Relaxed structures from a DFT study of these cases:
- H2 adsorbed on amorphous Al2O3 with 7.2 OH per nm², carrying the product of O-H* + Mo(NtBu)2(NMe2)2 → O-Mo(NtBu)2(NMe2)* + HNMe2
- the reaction Mo(NtBu)2(NMe2)* + H2 → MoH(NtBu)2* + HNMe2 on amorphous Al2O3 with 7.2 OH per nm², carrying the product of O-H* + Mo(NtBu)2(NMe2)2 → O-Mo(NtBu)2(NMe2)* + HNMe2
- the reaction Mo(NtBu)2(NMe2)* + H2 → MoH(NtBu)(NHtBu)(NMe2)* on amorphous Al2O3 with 7.2 OH per nm², carrying the product of O-H* + Mo(NtBu)2(NMe2)2 → O-Mo(NtBu)2(NMe2)* + HNMe2

They can include metastable forms and reference structures, such as a clean host or a free molecule. Learned potentials proposed many of the starting structures, and made any amorphous part.

A slab (Al72C10H51MoN3O122), relaxed in r2SCAN+rVV10 with the first 104 atoms held:
259
Lattice="14.9465 0 0 -0.4733 14.8365 0 0 0 32.5" pbc="T T F"
H 10.179 3.767 6
H 2.469 11.185 6
H 1.038 0.044 6.198
H 8.275 7.462 6.198
H 3.041 3.541 6.731
H 10.277 10.959 6.731
O 0.355 0.411 6.761
O 10.582 3.503 6.828
O 7.592 7.829 6.761
O 2.872 10.921 6.828
H 12.92 3.476 7.071
H 5.21 10.894 7.071
O 3.419 3.941 7.52
O 10.655 11.36 7.52
H 5.532 0.909 7.611
H 12.769 8.327 7.611
O 12.959 4.206 7.703
H 6.51 6.627 7.696
O 5.249 11.624 7.703
H 13.746 14.045 7.696
O 0.908 3.279 7.923
O 9.609 5.759 7.856
O 8.144 10.697 7.923
O 1.899 13.177 7.856
O 2.869 1.349 8.008
O 5.553 1.782 8.013
O 10.106 8.767 8.008
O 12.79 9.2 8.013
O 9.796 0.95 8.106
Al 0.861 1.464 8.097
Al 9.611 2.621 8.104
O 7.967 3.343 8.13
Al 11.228 4.802 8.081
O 2.086 8.368 8.106
Al 8.097 8.882 8.097
Al 1.901 10.039 8.104
O 0.257 10.761 8.13
Al 3.518 12.22 8.081
O 6.422 5.827 8.281
O 13.659 13.245 8.281
Al 8.092 5.105 8.485
Al 0.382 12.523 8.485
Al 4.02 2.601 8.626
O 11.853 6.381 8.639
Al 11.257 10.019 8.626
O 4.143 13.8 8.639
O 14.058 1.818 8.656
O 6.348 9.236 8.656
Al 2.06 4.405 8.78
Al 10.14 7.227 8.85
Al 9.296 11.824 8.78
Al 2.43 14.646 8.85
Al 14.329 3.702 8.858
Al 6.62 11.12 8.858
O 3.364 5.818 9.201
O 10.6 13.236 9.201
Al 6.812 2.434 9.336
O 10.482 3.667 9.326
Al 14.048 9.853 9.336
O 2.772 11.086 9.326
Al 10.332 0.011 9.432
O 1.192 0.202 9.424
Al 2.622 7.429 9.432
O 8.428 7.62 9.424
O 5.396 3.583 9.509
O 0.506 5.039 9.528
Al 5.085 5.312 9.5
O 12.633 11.001 9.509
O 7.743 12.458 9.528
Al 12.322 12.73 9.5
O 2.82 3.28 9.972
O 10.057 10.698 9.972
Al 12.64 7.015 10.114
Al 4.93 14.433 10.114
O 6.635 0.832 10.174
Al 13.199 1.684 10.16
O 8.344 5.219 10.245
O 13.872 8.251 10.174
Al 5.489 9.102 10.16
O 0.634 12.638 10.245
O 11.574 0.961 10.329
O 3.864 8.38 10.329
O 13.266 3.426 10.36
O 5.556 10.844 10.36
O 3.74 0.205 10.503
O 10.977 7.623 10.503
O 8.234 2.634 10.619
O 0.524 10.052 10.619
Al 7.493 6.852 10.739
O 1.411 7.275 10.674
Al -0.216 14.27 10.739
O 8.648 14.694 10.674
Al 9.451 3.925 10.782
Al 1.741 11.344 10.782
O 5.783 6.028 10.955
O 13.02 13.446 10.955
O 13.334 5.786 11.122
O 5.624 13.205 11.122
Al 0.322 5.853 11.183
Al 7.559 13.271 11.183
O 14.385 0.993 11.252
O 6.675 8.411 11.252
Al 7.978 1.094 11.604
Al 0.268 8.512 11.604
Al 2.648 3.526 11.645
Al 12.506 4.328 11.7
Al 9.892 10.95 11.655
Al 4.815 11.752 11.706
O 3.012 11.895 11.938
O 10.705 4.454 11.953
Al 2.931 0.381 12.083
Al 11.043 0.927 12.081
Al 10.161 7.818 12.08
Al 3.376 8.343 12.101
O 1.116 4.363 12.195
O 8.611 6.9 12.197
O 8.36 11.821 12.165
O 0.9 14.348 12.207
O 3.979 4.322 12.509
O 11.23 11.762 12.527
O 9.542 1.708 12.567
O 2.826 2.067 12.578
O 0.138 6.927 12.62
O 1.869 9.124 12.565
O 9.971 9.489 12.575
O 7.389 14.339 12.624
O 6.58 1.654 12.744
O 12.357 2.058 12.656
Al 5.165 5.73 12.68
O 4.731 9.432 12.734
Al 12.426 13.186 12.692
O 13.888 9.137 12.777
Al 13.947 1.254 12.895
Al 6.321 8.623 12.921
O 3.711 6.906 13.067
O 10.962 14.352 13.072
O 11.392 7.234 13.163
O 3.621 14.502 13.2
O 6.599 4.71 13.311
O 13.902 12.208 13.318
O 12.677 4.533 13.518
O 6.222 7.021 13.521
O 5.044 11.9 13.499
O 13.47 14.501 13.531
Al 7.796 6.198 13.668
Al 0.112 13.721 13.71
Al 5.399 0.716 13.78
Al 6.604 3.052 13.824
Al 10.799 4.818 13.817
Al 12.653 8.246 13.773
Al 13.91 10.554 13.835
Al 7.939 11.342 13.845
Al 3.236 12.412 13.793
Al 0.67 3.856 13.879
O 14.475 2.522 13.971
O 7.181 9.73 13.969
Al 3.658 3.418 14.052
Al 10.954 10.96 14.117
Al 9.463 2.04 14.312
O 9.067 5.061 14.259
Al 0.323 6.899 14.325
Al 1.771 9.502 14.304
O 1.453 12.642 14.343
Al 7.556 14.304 14.33
O 5.018 2.395 14.501
Al 12.56 2.806 14.467
O 12.316 9.918 14.513
Al 4.747 10.233 14.466
O 3.046 10.662 14.524
O 10.792 3.141 14.555
H 8.647 4.183 14.615
H 1.068 11.735 14.646
O 8.025 2.852 14.8
O 2.039 3.118 14.789
O 0.088 5.222 14.801
O 8.537 7.37 14.846
O 0.375 10.373 14.813
O 9.338 10.703 14.792
O 1.304 0.053 14.934
O 9.505 0.331 14.874
O 3.945 5.069 14.922
Al 3.487 6.979 14.932
O 13.603 7.24 14.916
O 1.771 7.77 14.878
O 7.391 12.643 14.857
O 11.348 12.589 14.942
Al 10.754 14.439 14.95
O 5.915 14.65 14.933
Al 13.13 5.465 15.074
O 12.354 1.114 15.184
O 4.56 8.517 15.178
Al 8.585 9.095 15.22
O 11.34 5.77 15.315
O 3.712 13.175 15.415
Al 5.524 12.873 15.47
Al 1.508 1.639 15.657
Al 9.895 6.667 15.843
O 5.546 11.05 15.821
O 13.088 3.833 15.946
H 3.961 5.025 15.894
H 11.501 12.526 15.899
Al 2.139 13.912 15.864
H 12.894 0.936 15.963
H 4.777 8.492 16.12
O 10.194 8.467 16.083
O 2.986 0.862 16.402
H 13.888 3.455 16.363
H 10.902 8.931 16.529
O 3.531 6.684 16.704
O 7.479 9.27 16.659
O 10.79 14.141 16.713
O 0.284 2.171 16.776
H 3.72 1.211 16.905
H 2.839 7.081 17.232
H 8.019 13.615 17.202
H 10.955 0.009 17.283
O 9.244 6.142 17.346
H 7.753 8.642 17.34
H 1.329 12.285 17.35
O 1.433 13.233 17.282
H 7.331 0.105 17.421
N 5.995 13.013 17.421
H 10.202 10.665 17.479
H 0.227 1.735 17.628
Mo 6.485 10.92 17.617
H 9.409 5.263 17.682
C 7.114 13.921 17.728
H 10.19 12.362 17.958
H 3.97 12.798 18.022
H 4.583 14.461 18.031
C 4.838 13.414 18.243
C 10.271 11.341 18.333
N 5.23 10.162 18.557
N 7.876 11.085 18.667
H 11.249 11.22 18.807
H 7.324 13.92 18.802
H 5.019 7.553 18.859
H 2.919 8.966 18.955
H 9.325 8.858 19.067
C 9.151 11.018 19.327
H 5.076 13.339 19.31
C 5.387 8.078 19.743
H 6.479 8.087 19.719
C 3.31 9.494 19.826
C 4.842 9.51 19.789
H 2.917 10.512 19.815
C 9.331 9.594 19.874
H 9.063 13.044 20.097
H 10.29 9.516 20.391
C 9.167 12.029 20.48
H 5.067 7.529 20.632
H 8.537 9.344 20.579
H 2.958 8.992 20.73
H 6.484 10.325 20.935
C 5.397 10.267 20.995
H 5 11.283 21.024
H 10.115 11.959 21.017
H 8.352 11.833 21.179
H 5.12 9.759 21.92

A slab (Al72C10H51MoN3O122), relaxed in r2SCAN+rVV10 with the first 104 atoms held:
259
Lattice="14.9465 0 0 -0.4733 14.8365 0 0 0 32.5" pbc="T T F"
H 10.179 3.767 6
H 2.469 11.185 6
H 1.038 0.044 6.198
H 8.275 7.462 6.198
H 3.041 3.541 6.731
H 10.277 10.959 6.731
O 0.355 0.411 6.761
O 10.582 3.503 6.828
O 7.592 7.829 6.761
O 2.872 10.921 6.828
H 12.92 3.476 7.071
H 5.21 10.894 7.071
O 3.419 3.941 7.52
O 10.655 11.36 7.52
H 5.532 0.909 7.611
H 12.769 8.327 7.611
O 12.959 4.206 7.703
H 6.51 6.627 7.696
O 5.249 11.624 7.703
H 13.746 14.045 7.696
O 0.908 3.279 7.923
O 9.609 5.759 7.856
O 8.144 10.697 7.923
O 1.899 13.177 7.856
O 2.869 1.349 8.008
O 5.553 1.782 8.013
O 10.106 8.767 8.008
O 12.79 9.2 8.013
O 9.796 0.95 8.106
Al 0.861 1.464 8.097
Al 9.611 2.621 8.104
O 7.967 3.343 8.13
Al 11.228 4.802 8.081
O 2.086 8.368 8.106
Al 8.097 8.882 8.097
Al 1.901 10.039 8.104
O 0.257 10.761 8.13
Al 3.518 12.22 8.081
O 6.422 5.827 8.281
O 13.659 13.245 8.281
Al 8.092 5.105 8.485
Al 0.382 12.523 8.485
Al 4.02 2.601 8.626
O 11.853 6.381 8.639
Al 11.257 10.019 8.626
O 4.143 13.8 8.639
O 14.058 1.818 8.656
O 6.348 9.236 8.656
Al 2.06 4.405 8.78
Al 10.14 7.227 8.85
Al 9.296 11.824 8.78
Al 2.43 14.646 8.85
Al 14.329 3.702 8.858
Al 6.62 11.12 8.858
O 3.364 5.818 9.201
O 10.6 13.236 9.201
Al 6.812 2.434 9.336
O 10.482 3.667 9.326
Al 14.048 9.853 9.336
O 2.772 11.086 9.326
Al 10.332 0.011 9.432
O 1.192 0.202 9.424
Al 2.622 7.429 9.432
O 8.428 7.62 9.424
O 5.396 3.583 9.509
O 0.506 5.039 9.528
Al 5.085 5.312 9.5
O 12.633 11.001 9.509
O 7.743 12.458 9.528
Al 12.322 12.73 9.5
O 2.82 3.28 9.972
O 10.057 10.698 9.972
Al 12.64 7.015 10.114
Al 4.93 14.433 10.114
O 6.635 0.832 10.174
Al 13.199 1.684 10.16
O 8.344 5.219 10.245
O 13.872 8.251 10.174
Al 5.489 9.102 10.16
O 0.634 12.638 10.245
O 11.574 0.961 10.329
O 3.864 8.38 10.329
O 13.266 3.426 10.36
O 5.556 10.844 10.36
O 3.74 0.205 10.503
O 10.977 7.623 10.503
O 8.234 2.634 10.619
O 0.524 10.052 10.619
Al 7.493 6.852 10.739
O 1.411 7.275 10.674
Al -0.216 14.27 10.739
O 8.648 14.694 10.674
Al 9.451 3.925 10.782
Al 1.741 11.344 10.782
O 5.783 6.028 10.955
O 13.02 13.446 10.955
O 13.334 5.786 11.122
O 5.624 13.205 11.122
Al 0.322 5.853 11.183
Al 7.559 13.271 11.183
O 14.385 0.993 11.252
O 6.675 8.411 11.252
Al 7.978 1.094 11.604
Al 0.268 8.512 11.604
Al 2.649 3.527 11.645
Al 12.506 4.329 11.7
Al 9.892 10.948 11.656
Al 4.815 11.753 11.706
O 3.012 11.895 11.938
O 10.705 4.454 11.953
Al 2.931 0.381 12.083
Al 11.043 0.926 12.081
Al 10.159 7.816 12.079
Al 3.376 8.343 12.101
O 1.117 4.364 12.196
O 8.61 6.897 12.197
O 8.36 11.822 12.165
O 0.9 14.348 12.207
O 3.979 4.323 12.509
O 11.23 11.761 12.53
O 9.542 1.708 12.567
O 2.826 2.067 12.578
O 0.138 6.927 12.62
O 1.869 9.124 12.564
O 9.965 9.486 12.572
O 7.389 14.339 12.624
O 6.58 1.654 12.744
O 12.357 2.058 12.657
Al 5.165 5.731 12.68
O 4.731 9.433 12.734
Al 12.426 13.186 12.692
O 13.886 9.136 12.777
Al 13.947 1.254 12.895
Al 6.321 8.624 12.921
O 3.71 6.906 13.067
O 10.962 14.352 13.072
O 11.39 7.232 13.164
O 3.621 14.503 13.2
O 6.6 4.711 13.311
O 13.902 12.208 13.318
O 12.677 4.534 13.518
O 6.221 7.021 13.52
O 5.044 11.9 13.499
O 13.47 14.501 13.531
Al 7.795 6.198 13.668
Al 0.112 13.721 13.71
Al 5.399 0.716 13.781
Al 6.604 3.052 13.825
Al 10.8 4.82 13.817
Al 12.651 8.246 13.773
Al 13.909 10.553 13.835
Al 7.939 11.342 13.845
Al 3.236 12.411 13.793
Al 0.671 3.857 13.88
O 14.475 2.522 13.97
O 7.181 9.73 13.969
Al 3.658 3.417 14.052
Al 10.956 10.966 14.123
Al 9.463 2.041 14.312
O 9.068 5.063 14.263
Al 0.322 6.899 14.325
Al 1.771 9.502 14.304
O 1.453 12.641 14.342
Al 7.556 14.305 14.33
O 5.019 2.395 14.501
Al 12.559 2.806 14.466
O 12.315 9.918 14.514
Al 4.747 10.233 14.466
O 3.045 10.661 14.524
O 10.792 3.142 14.554
H 8.649 4.186 14.618
H 1.068 11.735 14.646
O 8.026 2.853 14.801
O 2.039 3.118 14.789
O 0.089 5.222 14.802
O 8.536 7.371 14.844
O 0.375 10.373 14.813
O 9.339 10.704 14.791
O 1.304 0.053 14.935
O 9.505 0.332 14.874
O 3.945 5.069 14.921
Al 3.487 6.979 14.931
O 13.602 7.24 14.916
O 1.771 7.77 14.878
O 7.392 12.643 14.856
O 11.348 12.591 14.947
O 5.915 14.65 14.933
Al 10.754 14.44 14.951
Al 13.131 5.465 15.075
O 12.354 1.115 15.184
O 4.56 8.517 15.177
Al 8.585 9.096 15.219
O 11.34 5.77 15.317
O 3.711 13.175 15.415
Al 5.524 12.872 15.47
Al 1.508 1.639 15.658
Al 9.893 6.665 15.84
O 5.547 11.049 15.82
O 13.088 3.832 15.946
H 3.962 5.024 15.894
H 11.497 12.531 15.905
Al 2.14 13.912 15.864
H 12.891 0.939 15.966
H 4.776 8.492 16.12
O 10.193 8.466 16.082
O 2.986 0.862 16.403
H 13.888 3.453 16.361
H 10.905 8.929 16.524
O 3.53 6.684 16.704
O 7.48 9.271 16.658
O 10.789 14.143 16.714
O 0.285 2.172 16.776
H 3.719 1.21 16.909
H 2.838 7.08 17.232
H 8.021 13.608 17.201
H 10.951 0.01 17.284
O 9.237 6.141 17.342
H 7.755 8.642 17.339
O 1.432 13.234 17.281
H 7.336 0.102 17.418
H 1.33 12.285 17.351
N 5.995 13.012 17.42
H 10.201 10.66 17.487
H 0.226 1.737 17.628
Mo 6.483 10.918 17.617
H 9.403 5.265 17.684
C 7.117 13.917 17.727
H 10.186 12.358 17.965
H 3.97 12.802 18.024
H 4.587 14.463 18.033
C 4.84 13.416 18.244
C 10.267 11.338 18.341
N 5.226 10.16 18.554
N 7.872 11.082 18.67
H 5.005 7.552 18.849
H 11.244 11.218 18.817
H 7.326 13.918 18.801
H 2.91 8.969 18.943
H 9.322 8.854 19.07
C 9.146 11.014 19.332
H 5.079 13.34 19.31
C 5.372 8.073 19.736
H 6.464 8.078 19.715
C 3.299 9.496 19.816
C 4.832 9.507 19.783
H 2.911 10.516 19.803
C 9.324 9.589 19.879
H 9.059 13.039 20.104
H 10.282 9.511 20.398
C 9.159 12.023 20.487
H 5.048 7.524 20.623
H 8.528 9.338 20.58
H 2.942 8.996 20.719
H 6.473 10.313 20.936
C 5.386 10.259 20.992
H 4.993 11.277 21.023
H 10.105 11.951 21.027
H 8.342 11.828 21.182
H 5.104 9.75 21.916

A slab (Al72C8H46MoN2O122), relaxed in r2SCAN+rVV10 with the first 104 atoms held:
251
Lattice="14.9465 0 0 -0.4733 14.8365 0 0 0 32.5" pbc="T T F"
H 10.179 3.767 6
H 2.469 11.185 6
H 1.038 0.044 6.198
H 8.275 7.462 6.198
H 3.041 3.541 6.731
H 10.277 10.959 6.731
O 0.355 0.411 6.761
O 10.582 3.503 6.828
O 7.592 7.829 6.761
O 2.872 10.921 6.828
H 12.92 3.476 7.071
H 5.21 10.894 7.071
O 3.419 3.941 7.52
O 10.655 11.36 7.52
H 5.532 0.909 7.611
H 12.769 8.327 7.611
O 12.959 4.206 7.703
H 6.51 6.627 7.696
O 5.249 11.624 7.703
H 13.746 14.045 7.696
O 0.908 3.279 7.923
O 9.609 5.759 7.856
O 8.144 10.697 7.923
O 1.899 13.177 7.856
O 2.869 1.349 8.008
O 5.553 1.782 8.013
O 10.106 8.767 8.008
O 12.79 9.2 8.013
O 9.796 0.95 8.106
Al 0.861 1.464 8.097
Al 9.611 2.621 8.104
O 7.967 3.343 8.13
Al 11.228 4.802 8.081
O 2.086 8.368 8.106
Al 8.097 8.882 8.097
Al 1.901 10.039 8.104
O 0.257 10.761 8.13
Al 3.518 12.22 8.081
O 6.422 5.827 8.281
O 13.659 13.245 8.281
Al 8.092 5.105 8.485
Al 0.382 12.523 8.485
Al 4.02 2.601 8.626
O 11.853 6.381 8.639
Al 11.257 10.019 8.626
O 4.143 13.8 8.639
O 14.058 1.818 8.656
O 6.348 9.236 8.656
Al 2.06 4.405 8.78
Al 10.14 7.227 8.85
Al 9.296 11.824 8.78
Al 2.43 14.646 8.85
Al 14.329 3.702 8.858
Al 6.62 11.12 8.858
O 3.364 5.818 9.201
O 10.6 13.236 9.201
Al 6.812 2.434 9.336
O 10.482 3.667 9.326
Al 14.048 9.853 9.336
O 2.772 11.086 9.326
Al 10.332 0.011 9.432
O 1.192 0.202 9.424
Al 2.622 7.429 9.432
O 8.428 7.62 9.424
O 5.396 3.583 9.509
O 0.506 5.039 9.528
Al 5.085 5.312 9.5
O 12.633 11.001 9.509
O 7.743 12.458 9.528
Al 12.322 12.73 9.5
O 2.82 3.28 9.972
O 10.057 10.698 9.972
Al 12.64 7.015 10.114
Al 4.93 14.433 10.114
O 6.635 0.832 10.174
Al 13.199 1.684 10.16
O 8.344 5.219 10.245
O 13.872 8.251 10.174
Al 5.489 9.102 10.16
O 0.634 12.638 10.245
O 11.574 0.961 10.329
O 3.864 8.38 10.329
O 13.266 3.426 10.36
O 5.556 10.844 10.36
O 3.74 0.205 10.503
O 10.977 7.623 10.503
O 8.234 2.634 10.619
O 0.524 10.052 10.619
Al 7.493 6.852 10.739
O 1.411 7.275 10.674
Al -0.216 14.27 10.739
O 8.648 14.694 10.674
Al 9.451 3.925 10.782
Al 1.741 11.344 10.782
O 5.783 6.028 10.955
O 13.02 13.446 10.955
O 13.334 5.786 11.122
O 5.624 13.205 11.122
Al 0.322 5.853 11.183
Al 7.559 13.271 11.183
O 14.385 0.993 11.252
O 6.675 8.411 11.252
Al 7.978 1.094 11.604
Al 0.268 8.512 11.604
Al 2.65 3.54 11.643
Al 12.507 4.33 11.701
Al 9.898 10.944 11.654
Al 4.81 11.76 11.694
O 3.01 11.874 11.944
O 10.705 4.456 11.951
Al 2.934 0.397 12.084
Al 11.044 0.924 12.081
Al 10.155 7.815 12.079
Al 3.379 8.336 12.108
O 1.119 4.371 12.196
O 8.602 6.903 12.203
O 8.362 11.813 12.161
O 0.905 14.351 12.21
O 3.987 4.327 12.501
O 11.233 11.753 12.525
O 9.544 1.699 12.574
O 2.822 2.083 12.577
O 0.137 6.926 12.617
O 1.87 9.12 12.561
O 9.954 9.482 12.564
O 7.388 14.337 12.623
O 12.357 2.049 12.662
Al 5.171 5.733 12.688
Al 12.427 13.181 12.692
O 6.603 1.66 12.756
O 13.879 9.126 12.769
O 4.739 9.419 12.77
Al 13.952 1.25 12.896
Al 6.346 8.626 12.924
O 3.708 6.903 13.078
O 10.961 14.346 13.064
O 11.381 7.22 13.165
O 3.641 14.548 13.183
O 6.613 4.722 13.312
O 13.896 12.2 13.307
O 12.679 4.536 13.517
O 6.219 7.031 13.532
O 5.021 11.91 13.495
O 13.472 14.498 13.532
Al 7.798 6.213 13.686
Al 0.112 13.718 13.716
Al 5.404 0.74 13.785
Al 6.623 3.066 13.829
Al 10.806 4.838 13.817
Al 12.647 8.233 13.773
Al 13.898 10.546 13.822
Al 7.975 11.314 13.841
Al 3.153 12.322 13.79
Al 0.675 3.849 13.88
O 14.474 2.523 13.961
Al 3.666 3.413 14.042
O 7.167 9.733 14.004
Al 10.97 10.963 14.124
Al 9.476 2.042 14.321
O 9.075 5.082 14.273
Al 0.311 6.884 14.321
Al 1.747 9.472 14.304
O 1.418 12.601 14.326
Al 7.569 14.306 14.33
O 5.038 2.41 14.497
Al 12.559 2.803 14.461
O 10.793 3.158 14.55
O 12.315 9.903 14.506
Al 4.737 10.161 14.514
O 3.04 10.615 14.525
H 8.665 4.204 14.63
H 1.01 11.7 14.656
O 8.04 2.858 14.806
O 2.048 3.119 14.785
O 0.087 5.211 14.804
O 0.361 10.359 14.801
O 9.359 10.695 14.797
O 7.369 12.628 14.802
O 1.326 0.04 14.946
O 9.507 0.322 14.887
O 3.975 5.059 14.911
Al 3.464 6.948 14.942
O 13.599 7.23 14.913
O 8.536 7.389 14.867
O 1.754 7.754 14.872
O 11.369 12.585 14.927
Al 10.764 14.434 14.938
O 5.903 14.602 14.917
Al 13.131 5.455 15.084
Al 5.477 12.793 15.121
O 12.333 1.112 15.177
O 11.347 5.775 15.325
O 4.531 8.482 15.258
Al 8.591 9.107 15.291
O 3.7 13.142 15.354
Al 1.546 1.636 15.665
O 5.521 11.103 15.807
O 13.094 3.816 15.947
H 3.974 5.002 15.884
Al 9.89 6.656 15.86
H 11.467 12.561 15.897
Al 2.173 13.92 15.863
H 12.618 1.009 16.094
O 10.188 8.459 16.136
H 4.621 8.495 16.226
O 3.061 0.871 16.345
H 13.904 3.446 16.353
H 10.86 8.912 16.646
O 3.423 6.61 16.7
O 7.554 9.389 16.743
O 10.864 14.141 16.702
O 0.361 2.2 16.801
H 3.698 1.17 16.992
H 2.684 6.945 17.207
O 9.237 6.072 17.335
O 1.463 13.237 17.267
H 10.213 14.521 17.29
H 7.874 8.83 17.463
H 0.173 1.661 17.571
H 1.792 12.401 17.596
H 9.458 5.204 17.667
Mo 6.149 10.758 17.719
H 5.482 12.354 17.833
H 9.537 12.299 18.185
N 4.851 9.812 18.41
H 2.479 8.73 18.509
H 8.407 13.595 18.59
H 4.547 7.209 18.746
N 7.249 11.212 18.991
C 9.052 12.82 19.011
C 2.771 9.218 19.44
H 2.407 10.247 19.414
C 4.295 9.195 19.597
H 9.608 10.2 19.646
H 9.824 13.294 19.622
C 4.809 7.752 19.656
H 5.895 7.745 19.768
C 8.21 11.849 19.843
H 2.294 8.701 20.276
C 9.1 10.751 20.44
H 4.371 7.238 20.515
H 6.792 13.337 20.519
H 4.391 10.999 20.792
C 4.708 9.956 20.855
H 5.792 9.935 20.967
H 8.503 10.048 21.021
C 7.472 12.603 20.953
H 9.856 11.194 21.091
H 6.891 11.916 21.569
H 8.191 13.122 21.59
H 4.253 9.499 21.736
